Relaxed surfaces of AlGa2P3 (Cmc21)

Miller indices refer to the conventional cell with roughly a = 11.6 Å, b = 6.7 Å, c = 6.3 Å. A slab's termination, or an adsorbate's site, needn't be the most stable one. Unless it was free, the lattice is the bulk crystal's, which may come from another functional.

A (100) slab (4 Al, 8 Ga and 12 P atoms), relaxed in r2SCAN:
24
Lattice="6.3438 0 0 0 6.6706 0 0 0 23.5755" pbc="T T F"
P 0.794 2.14 6.819
P 3.965 4.531 6.819
Ga 2.964 2.56 7.416
Ga 6.136 4.111 7.416
Al 0.059 1.138 8.823
Al 3.231 5.532 8.823
P 4.017 1.1 8.903
P 0.845 5.57 8.903
P 0.838 2.221 10.803
P 4.01 4.449 10.803
Ga 3.215 2.218 10.855
Ga 0.043 4.452 10.855
Ga 0.043 1.117 12.72
Ga 3.215 5.554 12.72
P 4.01 1.114 12.773
P 0.838 5.557 12.773
P 0.845 2.235 14.672
P 4.017 4.436 14.672
Al 3.231 2.197 14.753
Al 0.059 4.473 14.753
Ga 6.136 0.776 16.159
Ga 2.964 5.895 16.159
P 3.965 1.196 16.757
P 0.794 5.475 16.757

A (110) slab (4 Al, 8 Ga and 12 P atoms), relaxed in r2SCAN with the first 8 atoms held:
24
Lattice="6.3438 0 0 0 6.6712 0 0 0 23.5759" pbc="T T F"
P 3.966 2.225 10.822
Ga 6.337 2.226 10.823
P 0.794 4.446 10.829
Ga 3.166 4.446 10.827
P 0.795 1.109 12.747
Al 3.17 1.111 12.75
P 3.966 5.555 12.75
Ga 6.337 5.556 12.752
P 3.932 2.124 6.828
P 0.753 4.541 6.821
Ga 6.101 2.565 7.405
Al 2.932 4.111 7.404
Ga 3.186 1.146 8.842
Al 0.025 5.527 8.835
P 0.8 1.1 8.891
P 3.976 5.577 8.894
Al 0.019 2.185 14.739
P 3.974 2.238 14.689
P 0.798 4.428 14.685
Ga 3.181 4.477 14.73
Ga 2.923 0.775 16.17
Ga 6.097 5.889 16.167
P 3.921 5.464 16.744
P 0.75 1.193 16.753

A (310) slab (8 Al, 16 Ga and 24 P atoms), relaxed in r2SCAN:
48
Lattice="6.3438 0 0 0 11.5542 0 0 0 25.0631" pbc="T T F"
P 0.731 1.925 6.77
P 0.737 5.78 6.783
P 0.731 9.631 6.787
Al 2.875 1.929 7.454
Ga 2.87 5.779 7.464
Ga 2.872 9.628 7.462
Ga 0.115 0.007 7.993
Al 0.116 3.847 7.988
Ga 0.113 7.703 7.994
P 4.036 3.857 8.078
P 4.031 7.703 8.078
P 4.032 11.552 8.077
P 0.825 0.002 10.282
Ga 3.194 0.002 10.341
P 0.827 3.852 10.279
Ga 3.198 3.853 10.347
P 0.832 7.701 10.283
Al 3.208 7.704 10.339
Ga 0.05 1.927 11.394
P 4.017 1.926 11.426
Ga 0.054 5.776 11.399
P 4.021 5.776 11.434
Al 0.051 9.628 11.402
P 4.016 9.634 11.435
P 0.844 1.921 13.628
P 0.849 5.779 13.63
P 0.845 9.628 13.637
Al 3.223 1.927 13.661
Ga 3.225 5.778 13.664
Ga 3.222 9.628 13.669
Al 0.036 3.851 14.724
Ga 0.026 7.701 14.716
Ga 0.022 11.552 14.722
P 4.004 3.853 14.78
P 3.999 7.703 14.784
P 3.997 11.552 14.781
P 0.86 0.002 16.986
P 0.859 3.851 16.985
P 0.865 7.697 16.985
Ga 3.285 3.852 17.069
Al 3.288 7.708 17.075
Ga 3.287 11.547 17.07
Ga 6.044 1.926 17.601
Ga 6.042 5.775 17.599
Al 6.047 9.625 17.609
P 3.903 1.923 18.276
P 3.909 5.775 18.28
P 3.903 9.629 18.293

A (010) slab (8 Al, 16 Ga and 24 P atoms), relaxed in r2SCAN:
48
Lattice="6.3438 0 0 0 11.5552 0 0 0 25.0626" pbc="T T F"
P 3.893 0 6.776
P 3.909 3.85 6.786
P 3.909 7.705 6.786
Al 6.045 0 7.455
Ga 6.043 3.854 7.465
Ga 6.043 7.702 7.465
Ga 3.287 1.924 7.993
Al 3.286 5.778 7.996
Ga 3.287 9.632 7.993
P 0.86 1.931 8.079
P 0.864 5.778 8.078
P 0.86 9.625 8.079
Ga 0.024 1.929 10.343
P 3.998 1.927 10.283
Al 0.038 5.778 10.342
P 4.005 5.778 10.283
Ga 0.024 9.626 10.343
P 3.998 9.628 10.283
P 0.844 0 11.425
Al 3.224 0 11.402
P 0.848 3.848 11.434
Ga 3.224 3.851 11.399
P 0.848 7.707 11.434
Ga 3.224 7.705 11.399
P 4.016 0 13.638
P 4.02 3.848 13.629
P 4.02 7.707 13.629
Al 0.052 0 13.66
Ga 0.052 3.851 13.664
Ga 0.052 7.705 13.664
Ga 3.196 1.929 14.72
Al 3.21 5.778 14.721
Ga 3.196 9.626 14.72
P 0.826 1.927 14.78
P 0.834 5.778 14.779
P 0.826 9.628 14.78
P 4.032 1.931 16.983
P 4.035 5.778 16.985
P 4.032 9.625 16.983
Ga 0.115 1.924 17.069
Al 0.114 5.778 17.067
Ga 0.115 9.632 17.069
Al 2.873 0 17.607
Ga 2.871 3.854 17.598
Ga 2.871 7.702 17.598
P 0.721 0 18.287
P 0.738 3.85 18.276
P 0.738 7.705 18.276
